Relaxed structures: Imma Zn2SnO4(100) [spinel (110)] on P-3m1 BaMg2P2(10-11)

2 cells of Zn2SnO4(100) on 3 of BaMg2P2(10-11), with [011] along [1-10-1]; the film is strained by +4.6% and −2.3% in the plane and −0.6% along its normal. The learned potential PET-MAD placed the film on the substrate, for up to three pairs of terminations. DFT then relaxed up to 6 Å on each side of the interface, with the rest of the substrate held and the rest of the film rigid, and the same atoms of each slab alone.

The interface (21 Ba, 42 Mg, 128 O, 42 P, 32 Sn and 64 Zn atoms), relaxed in r2SCAN+rVV10:
329
Lattice="-6.525 -8.4632 0 6.525 -8.4632 0 0 0 60.48" pbc="T T F"
Mg 0.001 -13.741 6.965
Mg -2.174 -5.278 6.965
Mg 2.175 -5.278 6.965
P -2.173 -12.518 7.359
P 2.177 -12.518 7.359
P 0.002 -4.054 7.359
Ba -4.348 -10.03 7.468
Ba 0.002 -10.03 7.468
Ba 4.353 -10.03 7.468
P 0 -16.107 7.809
P -2.175 -7.644 7.809
P 2.175 -7.643 7.809
Mg -4.349 -6.472 8.633
Mg 0.001 -6.472 8.633
Mg 4.351 -6.472 8.633
Mg -2.175 -12.075 9.946
Mg 2.175 -12.075 9.946
Mg 0 -3.612 9.946
P -4.351 -10.827 10.7
P 0 -10.827 10.7
P 4.349 -10.827 10.7
Ba 0 -16.855 10.952
Ba -2.175 -8.392 10.952
Ba 2.175 -8.392 10.952
P -4.351 -5.937 11.165
P -0.001 -5.937 11.165
P 4.349 -5.937 11.165
Mg 0 -13.168 11.91
Mg -2.175 -4.705 11.91
Mg 2.175 -4.705 11.91
Mg -4.35 -10.387 13.332
Mg 0 -10.387 13.332
Mg 4.35 -10.387 13.332
P -2.175 -9.149 14.119
P 2.175 -9.149 14.119
P 0 -0.685 14.119
Ba -4.35 -6.708 14.307
Ba 0 -6.708 14.307
Ba 4.35 -6.708 14.307
P 0 -12.73 14.496
P -2.175 -4.267 14.496
P 2.175 -4.267 14.496
Mg -2.175 -11.491 15.283
Mg 2.175 -11.491 15.283
Mg 0 -3.028 15.283
Mg -2.175 -8.71 16.705
Mg 2.175 -8.71 16.705
Mg 0 -0.247 16.705
P -4.35 -7.472 17.492
P 0 -7.472 17.492
P 4.35 -7.472 17.492
Ba 0 -13.494 17.681
Ba -2.175 -5.031 17.681
Ba 2.175 -5.031 17.681
P -2.175 -11.053 17.87
P 2.175 -11.053 17.87
P 0 -2.59 17.87
Mg -4.35 -9.815 18.657
Mg 0 -9.815 18.657
Mg 4.35 -9.815 18.657
Mg -4.35 -7.033 20.079
Mg 0 -7.033 20.079
Mg 4.35 -7.033 20.079
P 0 -14.258 20.865
P -2.175 -5.795 20.865
P 2.175 -5.795 20.865
Ba -2.175 -11.817 21.054
Ba 2.175 -11.817 21.054
Ba 0 -3.354 21.054
P -4.35 -9.376 21.243
P 0 -9.376 21.243
P 4.35 -9.376 21.243
Mg 0 -16.601 22.03
Mg -2.175 -8.138 22.03
Mg 2.175 -8.138 22.03
Mg 0 -13.82 23.452
Mg -2.175 -5.356 23.452
Mg 2.175 -5.356 23.452
P -2.169 -12.573 24.27
P 2.17 -12.574 24.27
P 0.001 -4.052 24.279
Ba -4.313 -10.162 24.446
Ba 4.314 -10.162 24.447
Ba 0.001 -10.193 24.478
P 0 -16.19 24.57
P -2.179 -7.71 24.561
P 2.18 -7.71 24.561
Mg 0.001 -6.468 25.3
Mg -4.358 -6.473 25.411
Mg 4.359 -6.473 25.411
Mg -2.04 -12.328 27.009
Mg 2.044 -12.329 27.009
Mg 0.002 -3.812 26.955
Ba 0.001 -0.173 27.63
Ba -2.09 -8.464 27.66
Ba 2.094 -8.464 27.663
P 0.002 -10.985 27.765
P 0.003 -6.127 27.795
P -4.247 -11.187 27.872
P 4.252 -11.188 27.87
P -4.368 -6.167 27.958
P 4.374 -6.166 27.959
Mg -2.087 -5.255 28.903
Mg 2.093 -5.253 28.904
Mg 0.005 -14.352 29.595
Zn -3.443 -10.42 29.876
Zn 3.455 -10.421 29.876
O 0.006 -16.453 30.02
O 0.007 -8.39 29.961
O -3.3 -8.295 29.967
O 3.312 -8.296 29.968
Zn 0.005 -10.501 30.058
O -1.702 -5.998 30.991
O 1.712 -5.998 30.993
O -1.811 -10.175 31.104
O 1.823 -10.175 31.103
Sn -1.631 -8.085 31.187
Sn 1.644 -8.086 31.188
O -1.438 -14.485 31.26
O 1.45 -14.485 31.26
Sn -4.885 -8.053 31.261
Sn 4.897 -8.054 31.262
O -4.801 -10.116 31.363
O 4.814 -10.117 31.362
Zn -3.367 -5.298 31.653
Zn 3.379 -5.298 31.651
Zn 0.006 -2.385 31.657
O -3.225 -8.026 32.629
O 0.006 -7.957 32.58
O 3.237 -8.027 32.63
Zn 0.008 -5.897 32.564
O 0.006 -16.565 32.665
Zn 0.007 -14.413 32.773
Zn -3.189 -10.161 32.759
Zn 3.202 -10.162 32.759
O 0.007 -12.383 32.943
O -3.254 -12.29 32.894
O 3.267 -12.291 32.894
O 0.007 -3.886 32.873
Sn -1.587 -12.294 34.231
Sn 1.601 -12.294 34.232
O -4.781 -10.296 34.241
O -1.736 -10.256 34.224
O 1.75 -10.256 34.225
O 4.795 -10.296 34.24
Zn 0.007 -9.237 34.186
O -1.501 -5.863 34.17
O 1.515 -5.862 34.171
O -1.555 -14.337 34.26
O 1.569 -14.337 34.26
Zn -3.237 -6.878 34.277
Zn 3.251 -6.877 34.277
Sn -1.637 -3.852 34.274
Sn 1.651 -3.851 34.275
Zn 0.007 -0.802 34.274
O -3.255 -12.308 35.611
O 0.007 -12.31 35.612
O 3.27 -12.308 35.611
O 0.007 -3.847 35.612
Zn 0.006 -14.425 35.73
Zn -3.254 -10.192 35.73
Zn 3.271 -10.192 35.73
Zn 0.006 -5.962 35.73
O 0.007 -16.541 35.852
O -3.256 -8.077 35.85
O 0.007 -8.077 35.852
O 3.269 -8.077 35.85
O -1.51 -14.514 37.218
O 1.524 -14.514 37.218
Zn 0.007 -11.088 37.218
O -4.773 -10.1 37.217
O -1.738 -10.1 37.218
O 1.752 -10.1 37.217
O 4.787 -10.1 37.218
Sn -4.886 -8.076 37.218
Sn -1.625 -8.075 37.22
Sn 1.639 -8.076 37.218
Sn 4.9 -8.075 37.22
O -1.51 -6.051 37.218
O 1.524 -6.051 37.218
Zn -3.256 -5.065 37.218
Zn 3.269 -5.065 37.218
Zn 0.007 -2.625 37.218
O 0.007 -16.54 38.585
O -3.256 -8.079 38.587
O 0.007 -8.076 38.585
O 3.269 -8.079 38.587
Zn 0.008 -14.423 38.705
Zn -3.256 -10.193 38.704
Zn 3.269 -10.193 38.704
Zn 0.009 -5.96 38.705
O -3.255 -12.309 38.827
O 0.007 -12.308 38.825
O 3.27 -12.309 38.827
O 0.007 -3.845 38.825
O -1.511 -14.332 40.192
O 1.525 -14.331 40.193
Sn -1.624 -12.307 40.192
Sn 1.638 -12.307 40.194
O -4.772 -10.283 40.193
O -1.739 -10.283 40.193
O 1.753 -10.283 40.193
O 4.786 -10.283 40.193
Zn 0.007 -9.296 40.193
Zn -3.256 -6.857 40.193
Zn 3.269 -6.857 40.193
O -1.511 -5.869 40.192
O 1.525 -5.868 40.193
Sn -1.624 -3.844 40.192
Sn 1.638 -3.844 40.194
Zn 0.007 -0.833 40.193
O -3.255 -12.308 41.56
O 0.007 -12.31 41.562
O 3.27 -12.308 41.56
O 0.007 -3.847 41.562
Zn 0.006 -14.425 41.679
Zn -3.254 -10.192 41.68
Zn 3.271 -10.192 41.68
Zn 0.006 -5.962 41.679
O 0.007 -16.541 41.801
O -3.256 -8.077 41.8
O 0.007 -8.077 41.801
O 3.269 -8.077 41.8
O -1.51 -14.514 43.168
O 1.524 -14.514 43.168
Zn 0.007 -11.088 43.168
O -4.773 -10.1 43.167
O -1.738 -10.1 43.168
O 1.752 -10.1 43.167
O 4.787 -10.1 43.168
Sn -4.886 -8.076 43.167
Sn -1.625 -8.075 43.169
Sn 1.639 -8.076 43.167
Sn 4.9 -8.075 43.169
O -1.51 -6.051 43.168
O 1.524 -6.051 43.168
Zn -3.256 -5.065 43.167
Zn 3.269 -5.065 43.167
Zn 0.007 -2.625 43.168
O 0.007 -16.54 44.535
O -3.256 -8.079 44.536
O 0.007 -8.076 44.535
O 3.269 -8.079 44.536
Zn 0.008 -14.423 44.655
Zn -3.256 -10.193 44.654
Zn 3.269 -10.193 44.654
Zn 0.009 -5.96 44.655
O -3.255 -12.309 44.776
O 0.007 -12.308 44.774
O 3.27 -12.309 44.776
O 0.007 -3.845 44.774
O -1.511 -14.332 46.142
O 1.525 -14.331 46.142
Sn -1.624 -12.307 46.142
Sn 1.638 -12.307 46.144
O -4.772 -10.283 46.143
O -1.739 -10.283 46.142
O 1.753 -10.283 46.143
O 4.786 -10.283 46.142
Zn 0.007 -9.296 46.142
Zn -3.256 -6.857 46.143
Zn 3.269 -6.857 46.143
O -1.511 -5.869 46.142
O 1.525 -5.868 46.142
Sn -1.624 -3.844 46.142
Sn 1.638 -3.844 46.144
Zn 0.007 -0.833 46.142
O -3.255 -12.308 47.51
O 0.007 -12.31 47.511
O 3.27 -12.308 47.51
O 0.007 -3.847 47.511
Zn 0.006 -14.425 47.629
Zn -3.254 -10.192 47.629
Zn 3.271 -10.192 47.629
Zn 0.006 -5.962 47.629
O -3.256 -8.077 47.749
O 3.269 -8.077 47.749
O 0.007 -16.541 47.751
O 0.007 -8.077 47.751
O -1.527 -14.515 49.112
O 1.54 -14.515 49.11
O -4.779 -10.105 49.12
O -1.735 -10.105 49.12
O 1.746 -10.105 49.12
O 4.79 -10.105 49.12
Sn -4.886 -8.088 49.101
Sn -1.624 -8.086 49.102
Sn 1.639 -8.088 49.101
Sn 4.901 -8.086 49.102
O -1.527 -6.051 49.112
O 1.54 -6.052 49.11
Zn -3.255 -4.981 49.15
Zn 3.269 -4.981 49.15
Zn 0.007 -11.148 49.174
Zn 0.007 -2.685 49.174
O 0.007 -16.492 50.46
Zn 0.008 -14.301 50.493
O -3.255 -8.07 50.467
O 3.27 -8.07 50.467
O 0.007 -8.029 50.46
Zn 0.008 -5.838 50.493
O -3.253 -12.362 50.795
O 3.272 -12.362 50.795
O 0.008 -12.328 50.825
Zn -3.252 -10.195 50.754
Zn 3.272 -10.195 50.754
O 0.008 -3.865 50.825
Zn 0.008 -9.571 51.684
Zn 0.008 -1.108 51.684
Zn -3.254 -6.652 51.797
Zn 3.271 -6.652 51.797
O -4.827 -10.256 52.05
O 1.698 -10.256 52.05
O -1.522 -14.443 52.135
O 1.539 -14.442 52.136
O -1.683 -10.254 52.053
O 4.842 -10.254 52.053
O -1.522 -5.979 52.135
O 1.539 -5.978 52.136
Sn -1.673 -12.253 52.304
Sn 1.691 -12.253 52.305
Sn -1.673 -3.79 52.304
Sn 1.691 -3.79 52.305
Zn 0.01 -14.466 53.253
Zn 0.01 -6.002 53.253
O 0.009 -12.555 53.516
O -3.254 -12.488 53.489
O 3.271 -12.488 53.489
O 0.009 -4.092 53.516

The strained slab of Imma Zn2SnO4(100) [spinel (110)] alone (128 O, 32 Sn and 64 Zn atoms), relaxed in r2SCAN+rVV10:
224
Lattice="-6.525 -8.4632 0 6.525 -8.4632 0 0 0 38.4" pbc="T T F"
O 0.011 -16.702 7.387
O -3.252 -8.3 7.362
O 3.273 -8.3 7.363
O 0.01 -8.239 7.387
Zn -3.252 -10.223 7.602
Zn 3.273 -10.223 7.603
Sn -4.932 -8.027 8.579
Sn -1.571 -8.027 8.579
Sn 1.592 -8.027 8.579
Sn 4.955 -8.027 8.579
O -4.778 -10.201 8.738
O -1.725 -10.201 8.738
O 1.747 -10.201 8.738
O 4.8 -10.201 8.738
O -1.562 -14.5 8.835
O 1.584 -14.5 8.835
O -1.562 -6.037 8.835
O 1.584 -6.037 8.835
Zn 0.011 -10.868 9.105
Zn 0.011 -2.405 9.105
Zn -3.252 -5.357 9.236
Zn 3.273 -5.358 9.236
O 0.011 -16.61 10.083
Zn 0.011 -14.422 10.129
O -3.252 -8.097 10.063
O 0.01 -8.146 10.083
O 3.273 -8.097 10.062
Zn 0.011 -5.959 10.129
O -3.253 -12.259 10.424
O 0.01 -12.299 10.417
O 3.272 -12.259 10.424
Zn -3.253 -10.073 10.381
Zn 3.272 -10.073 10.381
O 0.01 -3.836 10.417
Zn 0.01 -9.211 11.739
Zn -3.253 -6.93 11.713
Zn 3.272 -6.931 11.712
Zn 0.01 -0.748 11.739
O -1.517 -14.334 11.757
O 1.535 -14.334 11.757
Sn -1.621 -12.317 11.783
Sn 1.64 -12.317 11.784
O -4.788 -10.284 11.766
O -1.718 -10.284 11.766
O 1.737 -10.284 11.766
O 4.807 -10.284 11.766
O -1.517 -5.87 11.757
O 1.535 -5.87 11.757
Sn -1.621 -3.854 11.783
Sn 1.64 -3.853 11.784
O -3.253 -12.306 13.131
O 0.009 -12.308 13.132
O 3.272 -12.306 13.131
O 0.009 -3.845 13.132
Zn 0.008 -14.423 13.25
Zn 0.008 -5.96 13.25
Zn -3.252 -10.19 13.251
Zn 3.273 -10.19 13.251
O 0.009 -16.539 13.372
O -3.253 -8.075 13.37
O 0.009 -8.076 13.372
O 3.272 -8.075 13.37
O -1.508 -14.513 14.738
O 1.526 -14.513 14.738
Zn 0.009 -11.086 14.739
O -4.771 -10.099 14.737
O -1.736 -10.098 14.738
O 1.754 -10.099 14.737
O 4.79 -10.098 14.738
Sn -4.884 -8.074 14.738
Sn -1.622 -8.074 14.74
Sn 1.641 -8.074 14.738
Sn 4.903 -8.074 14.74
O -1.508 -6.049 14.738
O 1.526 -6.05 14.738
Zn -3.253 -5.063 14.738
Zn 3.272 -5.063 14.738
Zn 0.009 -2.623 14.739
O 0.01 -16.538 16.105
O -3.254 -8.077 16.107
O 0.01 -8.075 16.105
O 3.271 -8.077 16.107
Zn 0.011 -14.422 16.225
Zn -3.254 -10.192 16.224
Zn 3.271 -10.192 16.224
Zn 0.011 -5.959 16.225
O -3.253 -12.307 16.347
O 0.009 -12.307 16.345
O 3.272 -12.307 16.347
O 0.009 -3.844 16.345
O -1.508 -14.33 17.712
O 1.527 -14.33 17.713
Sn -1.622 -12.306 17.712
Sn 1.64 -12.305 17.714
O -4.77 -10.281 17.713
O -1.736 -10.281 17.713
O 1.755 -10.281 17.713
O 4.789 -10.281 17.713
Zn 0.009 -9.295 17.713
Zn -3.254 -6.855 17.713
Zn 3.271 -6.855 17.713
O -1.508 -5.867 17.712
O 1.527 -5.866 17.713
Sn -1.622 -3.843 17.712
Sn 1.64 -3.842 17.714
Zn 0.009 -0.832 17.713
O -3.253 -12.306 19.08
O 0.009 -12.308 19.082
O 3.272 -12.306 19.08
O 0.009 -3.845 19.082
Zn 0.008 -14.423 19.199
Zn -3.252 -10.19 19.2
Zn 3.273 -10.19 19.2
Zn 0.008 -5.96 19.199
O 0.009 -16.539 19.321
O -3.253 -8.075 19.32
O 0.009 -8.076 19.321
O 3.272 -8.075 19.32
O -1.508 -14.513 20.688
O 1.526 -14.513 20.688
Zn 0.009 -11.086 20.688
O -4.771 -10.099 20.687
O -1.736 -10.098 20.688
O 1.754 -10.099 20.687
O 4.79 -10.098 20.688
Sn -4.884 -8.074 20.687
Sn -1.622 -8.074 20.689
Sn 1.641 -8.074 20.687
Sn 4.903 -8.074 20.689
O -1.508 -6.049 20.688
O 1.526 -6.05 20.688
Zn -3.253 -5.063 20.688
Zn 3.272 -5.063 20.688
Zn 0.009 -2.623 20.688
O 0.01 -16.538 22.055
O -3.254 -8.077 22.056
O 0.01 -8.075 22.055
O 3.271 -8.077 22.056
Zn 0.011 -14.422 22.175
Zn -3.254 -10.192 22.174
Zn 3.271 -10.192 22.174
Zn 0.011 -5.959 22.175
O -3.253 -12.307 22.296
O 0.009 -12.307 22.294
O 3.272 -12.307 22.296
O 0.009 -3.844 22.294
O -1.508 -14.33 23.662
O 1.527 -14.33 23.662
Sn -1.622 -12.306 23.662
Sn 1.64 -12.305 23.664
O -4.77 -10.281 23.663
O -1.736 -10.281 23.662
O 1.755 -10.281 23.663
O 4.789 -10.281 23.662
Zn 0.009 -9.295 23.662
Zn -3.254 -6.855 23.663
Zn 3.271 -6.855 23.663
O -1.508 -5.867 23.662
O 1.527 -5.866 23.662
Sn -1.622 -3.843 23.662
Sn 1.64 -3.842 23.664
Zn 0.009 -0.832 23.662
O -3.253 -12.306 25.03
O 0.009 -12.308 25.031
O 3.272 -12.306 25.03
O 0.009 -3.845 25.031
Zn 0.008 -14.423 25.149
Zn -3.252 -10.19 25.149
Zn 3.273 -10.19 25.149
Zn 0.008 -5.96 25.149
O 0.009 -16.539 25.271
O -3.253 -8.075 25.269
O 0.009 -8.076 25.271
O 3.272 -8.075 25.269
O -1.525 -14.513 26.632
O 1.542 -14.513 26.63
O -4.776 -10.104 26.64
O -1.732 -10.103 26.64
O 1.749 -10.104 26.64
O 4.793 -10.103 26.64
Sn -4.883 -8.086 26.621
Sn -1.622 -8.085 26.622
Sn 1.642 -8.086 26.621
Sn 4.903 -8.085 26.622
O 1.542 -6.05 26.63
O -1.525 -6.05 26.632
Zn 0.009 -11.147 26.694
Zn -3.253 -4.98 26.67
Zn 3.272 -4.98 26.67
Zn 0.009 -2.683 26.694
O 0.01 -16.491 27.98
Zn 0.01 -14.299 28.013
O -3.253 -8.069 27.988
O 3.272 -8.069 27.988
O 0.01 -8.028 27.98
Zn 0.01 -5.836 28.013
O -3.251 -12.361 28.315
O 3.274 -12.361 28.315
O 0.01 -12.326 28.345
Zn -3.25 -10.193 28.274
Zn 3.275 -10.193 28.274
O 0.01 -3.863 28.345
Zn 0.01 -9.569 29.204
Zn 0.01 -1.106 29.204
Zn -3.251 -6.651 29.318
Zn 3.274 -6.651 29.318
O -4.825 -10.254 29.57
O -1.681 -10.253 29.574
O 1.7 -10.254 29.57
O 4.845 -10.253 29.574
O -1.519 -14.441 29.655
O 1.541 -14.44 29.656
O -1.519 -5.978 29.655
O 1.541 -5.977 29.656
Sn -1.671 -12.252 29.824
Sn 1.693 -12.252 29.825
Sn -1.671 -3.788 29.824
Sn 1.693 -3.789 29.825
Zn 0.012 -14.464 30.773
Zn 0.012 -6.001 30.773
O 0.011 -12.553 31.036
O -3.252 -12.486 31.009
O 3.273 -12.486 31.009
O 0.011 -4.09 31.036

The interface (21 Ba, 42 Mg, 128 O, 42 P, 32 Sn and 64 Zn atoms), relaxed in r2SCAN+rVV10:
329
Lattice="-6.525 -8.4632 0 6.525 -8.4632 0 0 0 60.48" pbc="T T F"
Mg 0.001 -13.741 6.582
Mg -2.174 -5.278 6.582
Mg 2.175 -5.278 6.582
P -2.173 -12.518 6.975
P 2.177 -12.518 6.975
P 0.002 -4.054 6.975
Ba -4.348 -10.03 7.084
Ba 0.002 -10.03 7.084
Ba 4.353 -10.03 7.084
P 0 -16.107 7.425
P -2.175 -7.644 7.425
P 2.175 -7.643 7.425
Mg -4.349 -6.472 8.249
Mg 0.001 -6.472 8.249
Mg 4.351 -6.472 8.249
Mg -2.175 -12.075 9.562
Mg 2.175 -12.075 9.562
Mg 0 -3.612 9.562
P -4.351 -10.827 10.316
P 0 -10.827 10.316
P 4.349 -10.827 10.316
Ba 0 -16.855 10.568
Ba -2.175 -8.392 10.568
Ba 2.175 -8.392 10.568
P -4.351 -5.937 10.782
P -0.001 -5.937 10.782
P 4.349 -5.937 10.782
Mg 0 -13.168 11.526
Mg -2.175 -4.705 11.526
Mg 2.175 -4.705 11.526
Mg -4.35 -10.387 12.948
Mg 0 -10.387 12.948
Mg 4.35 -10.387 12.948
P -2.175 -9.149 13.735
P 2.175 -9.149 13.735
P 0 -0.685 13.735
Ba -4.35 -6.708 13.924
Ba 0 -6.708 13.924
Ba 4.35 -6.708 13.924
P 0 -12.73 14.113
P -2.175 -4.267 14.113
P 2.175 -4.267 14.113
Mg -2.175 -11.491 14.899
Mg 2.175 -11.491 14.899
Mg 0 -3.028 14.899
Mg -2.175 -8.71 16.322
Mg 2.175 -8.71 16.322
Mg 0 -0.247 16.322
P -4.35 -7.472 17.108
P 0 -7.472 17.108
P 4.35 -7.472 17.108
Ba 0 -13.494 17.297
Ba -2.175 -5.031 17.297
Ba 2.175 -5.031 17.297
P -2.175 -11.053 17.486
P 2.175 -11.053 17.486
P 0 -2.59 17.486
Mg -4.35 -9.815 18.273
Mg 0 -9.815 18.273
Mg 4.35 -9.815 18.273
Mg -4.35 -7.033 19.695
Mg 0 -7.033 19.695
Mg 4.35 -7.033 19.695
P 0 -14.258 20.482
P -2.175 -5.795 20.482
P 2.175 -5.795 20.482
Ba -2.175 -11.817 20.671
Ba 2.175 -11.817 20.671
Ba 0 -3.354 20.671
P -4.35 -9.376 20.86
P 0 -9.376 20.86
P 4.35 -9.376 20.86
Mg 0 -16.601 21.646
Mg -2.175 -8.138 21.646
Mg 2.175 -8.138 21.646
Mg 0 -13.82 23.068
Mg -2.175 -5.356 23.068
Mg 2.175 -5.356 23.068
P -2.187 -12.587 23.871
P 2.177 -12.53 23.885
P 0.035 -4.16 23.949
Ba -0.017 -10.135 24.011
Ba -4.424 -10.123 24.15
Ba 4.444 -10.129 24.066
P 0.016 -16.163 24.17
P 2.2 -7.761 24.217
P -2.228 -7.701 24.162
Mg -0.007 -6.575 24.919
Mg 4.397 -6.557 24.919
Mg -4.444 -6.449 25.03
Mg -2.333 -12.176 26.433
Mg 2.228 -12.173 26.47
Mg 0.35 -3.828 26.701
P 4.504 -11.028 27.154
P -0.042 -10.808 27.194
Ba -2.368 -8.4 27.211
Ba 2.351 -8.505 27.435
P 0.037 -6.267 27.428
P 4.474 -6.062 27.419
P -4.214 -10.962 27.606
P -4.372 -5.979 27.6
Mg -0.019 -13.305 28.224
Mg -2.103 -5.028 28.222
Ba -6.008 -8.401 29.167
Zn -0.347 -6.951 29.518
Zn 4.095 -6.77 29.469
Mg -3.067 -12.382 29.573
Sn 4.659 -10.835 29.633
Sn -0.889 -10.451 29.601
O 4.106 -8.691 29.624
O -1.001 -12.525 29.736
O -1.527 -8.53 29.675
O -1.261 -4.303 29.796
O -2.736 -10.755 30.779
O -0.181 -1.948 30.764
O 3.287 -10.884 31.043
O 0.124 -14.919 31.127
O 0.397 -10.486 31.077
O 3.453 -6.079 31.131
Zn -2.891 -8.783 31.207
O -3.069 -6.656 31.225
O 0.148 -6.356 31.242
Zn 0.032 -3.949 31.199
Zn 0.196 -12.444 31.353
Zn 3.294 -9.006 31.4
O -4.666 -8.57 32.359
Sn -4.739 -6.512 32.418
O 1.671 -4.236 32.357
Sn -1.441 -14.833 32.504
O 1.674 -12.944 32.545
Zn -3.005 -11.732 32.511
O 1.916 -8.309 32.544
Sn 1.806 -6.28 32.486
Zn 0.059 -1.007 32.503
Zn 3.393 -11.949 32.623
Zn 0.206 -9.37 32.631
O 4.867 -8.389 32.581
Sn -1.503 -6.402 32.559
O -1.315 -12.816 32.67
O -1.532 -8.441 32.687
O -1.364 -4.387 32.677
O 0.186 -14.941 33.879
O -3.152 -6.419 33.925
O 0.213 -6.372 33.909
O 3.409 -6.312 33.864
Zn 0.2 -12.851 34.121
Zn -3.102 -8.472 34.085
Zn 3.422 -8.4 34.119
Zn 0.145 -4.313 34.09
O -3.102 -10.609 34.158
O 0.182 -10.636 34.187
O 3.416 -10.614 34.172
O 0.158 -2.167 34.154
Zn 0.165 -16.076 35.524
O -1.353 -12.648 35.523
O 1.683 -12.647 35.524
Sn -4.729 -10.623 35.525
Sn -1.466 -10.623 35.523
Sn 1.796 -10.623 35.525
O -4.614 -8.599 35.524
O -1.581 -8.599 35.524
O 1.91 -8.599 35.524
O 4.944 -8.599 35.524
Zn 0.165 -7.612 35.524
Zn -3.098 -5.173 35.524
Zn 3.427 -5.173 35.524
O -1.353 -4.185 35.523
O 1.683 -4.184 35.524
Sn -1.466 -2.16 35.523
O -3.097 -10.624 36.891
O 0.164 -10.626 36.892
O 3.428 -10.624 36.891
O 0.164 -2.163 36.892
Zn 0.164 -12.741 37.01
Zn -3.096 -8.508 37.011
Zn 3.429 -8.508 37.011
Zn 0.164 -4.278 37.01
O 0.165 -14.857 37.132
O -3.098 -6.393 37.13
O 0.165 -6.393 37.132
O 3.427 -6.393 37.13
Sn -1.467 -14.854 38.5
O -1.352 -12.83 38.499
O 1.682 -12.831 38.498
Zn -3.098 -11.844 38.498
Zn 3.427 -11.844 38.498
Zn 0.164 -9.404 38.499
O -4.615 -8.416 38.498
O -1.58 -8.415 38.498
O 1.91 -8.416 38.498
O 4.945 -8.415 38.498
Sn -4.729 -6.392 38.498
Sn -1.467 -6.391 38.5
Sn 1.797 -6.392 38.498
O -1.352 -4.367 38.499
O 1.682 -4.367 38.498
Zn 0.164 -0.941 38.499
O 0.165 -14.855 39.866
O -3.098 -6.394 39.867
O 0.165 -6.392 39.866
O 3.427 -6.394 39.867
Zn 0.166 -12.739 39.986
Zn -3.099 -8.509 39.985
Zn 3.426 -8.509 39.985
Zn 0.166 -4.276 39.986
O -3.098 -10.625 40.107
O 0.165 -10.624 40.105
O 3.427 -10.625 40.107
O 0.165 -2.161 40.105
Zn 0.165 -16.076 41.473
O -1.353 -12.648 41.472
O 1.683 -12.647 41.473
Sn -4.729 -10.623 41.475
Sn -1.466 -10.623 41.473
Sn 1.796 -10.623 41.475
O -4.614 -8.599 41.473
O -1.581 -8.599 41.473
O 1.91 -8.599 41.473
O 4.944 -8.599 41.473
Zn 0.165 -7.612 41.473
Zn -3.098 -5.173 41.473
Zn 3.427 -5.173 41.473
O -1.353 -4.185 41.472
O 1.683 -4.184 41.473
Sn -1.466 -2.16 41.473
O -3.097 -10.624 42.84
O 0.164 -10.626 42.842
O 3.428 -10.624 42.84
O 0.164 -2.163 42.842
Zn 0.164 -12.741 42.959
Zn -3.096 -8.508 42.96
Zn 3.429 -8.508 42.96
Zn 0.164 -4.278 42.959
O 0.165 -14.857 43.082
O -3.098 -6.393 43.08
O 0.165 -6.393 43.082
O 3.427 -6.393 43.08
Sn -1.467 -14.854 44.449
O -1.352 -12.83 44.448
O 1.682 -12.831 44.448
Zn -3.098 -11.844 44.448
Zn 3.427 -11.844 44.448
Zn 0.164 -9.404 44.448
O -4.615 -8.416 44.447
O -1.58 -8.415 44.448
O 1.91 -8.416 44.447
O 4.945 -8.415 44.448
Sn -4.729 -6.392 44.447
Sn -1.467 -6.391 44.449
Sn 1.797 -6.392 44.447
O -1.352 -4.367 44.448
O 1.682 -4.367 44.448
Zn 0.164 -0.941 44.448
O 0.165 -14.855 45.815
O -3.098 -6.394 45.817
O 0.165 -6.392 45.815
O 3.427 -6.394 45.817
Zn 0.166 -12.739 45.935
Zn -3.099 -8.509 45.934
Zn 3.426 -8.509 45.934
Zn 0.166 -4.276 45.935
O -3.098 -10.625 46.056
O 0.165 -10.624 46.055
O 3.427 -10.625 46.056
O 0.165 -2.161 46.055
Zn 0.165 -16.076 47.422
O -1.353 -12.648 47.422
O 1.683 -12.647 47.423
Sn -4.729 -10.623 47.424
Sn -1.466 -10.623 47.422
Sn 1.796 -10.623 47.424
O -4.614 -8.599 47.423
O -1.581 -8.599 47.423
O 1.91 -8.599 47.423
O 4.944 -8.599 47.423
Zn 0.165 -7.612 47.422
Zn -3.098 -5.173 47.423
Zn 3.427 -5.173 47.423
O -1.353 -4.185 47.422
O 1.683 -4.184 47.423
Sn -1.466 -2.16 47.422
O -3.092 -10.585 48.753
O 0.162 -10.624 48.794
O 3.433 -10.585 48.753
O 0.162 -2.161 48.794
Zn 0.17 -12.784 48.853
Zn -3.097 -8.487 48.909
Zn 3.428 -8.487 48.909
Zn 0.17 -4.321 48.853
O 0.143 -14.894 49.021
O 0.143 -6.431 49.021
O -3.071 -6.415 49.067
O 3.454 -6.415 49.067
O 1.735 -12.851 50.325
O -1.373 -12.816 50.322
Zn -3.089 -11.833 50.306
Zn 3.436 -11.833 50.306
O -1.373 -4.353 50.322
O 1.735 -4.388 50.325
O -4.602 -8.433 50.42
O 1.923 -8.433 50.42
Sn -4.764 -6.428 50.384
Sn 1.761 -6.428 50.384
Sn -1.44 -14.836 50.468
Zn 0.188 -9.465 50.496
Sn -1.44 -6.373 50.468
Zn 0.188 -1.002 50.496
O -1.545 -8.398 50.553
O 4.98 -8.398 50.553
Zn 0.129 -12.535 51.65
Zn 0.129 -4.071 51.65
O 0.19 -14.552 51.738
O 0.19 -6.089 51.738
O -3.124 -6.373 51.808
O 3.401 -6.373 51.808
O -3.014 -10.798 51.888
O 3.511 -10.798 51.888
Zn -2.986 -8.754 51.876
Zn 3.539 -8.754 51.876
O 0.318 -10.691 52.025
O 0.318 -2.227 52.025
Zn -3.817 -5.2 53.005
Zn 2.708 -5.2 53.005
Sn -4.545 -10.617 53.143
Sn 1.98 -10.617 53.143
O -4.009 -8.806 53.53
O 2.516 -8.806 53.53
O 1.794 -12.434 53.906
O 1.794 -3.971 53.906
